Relaxed crystal structures

Ti3PbC (Pm-3m), relaxed in LDA:
{"group": "Pm-3m", "cell": {"a": 4.187}, "sites": [["Pb", "1a", 0, 0, 0], ["C", "1b", 0.5, 0.5, 0.5], ["Ti", "3c", 0, 0.5, 0.5]]}
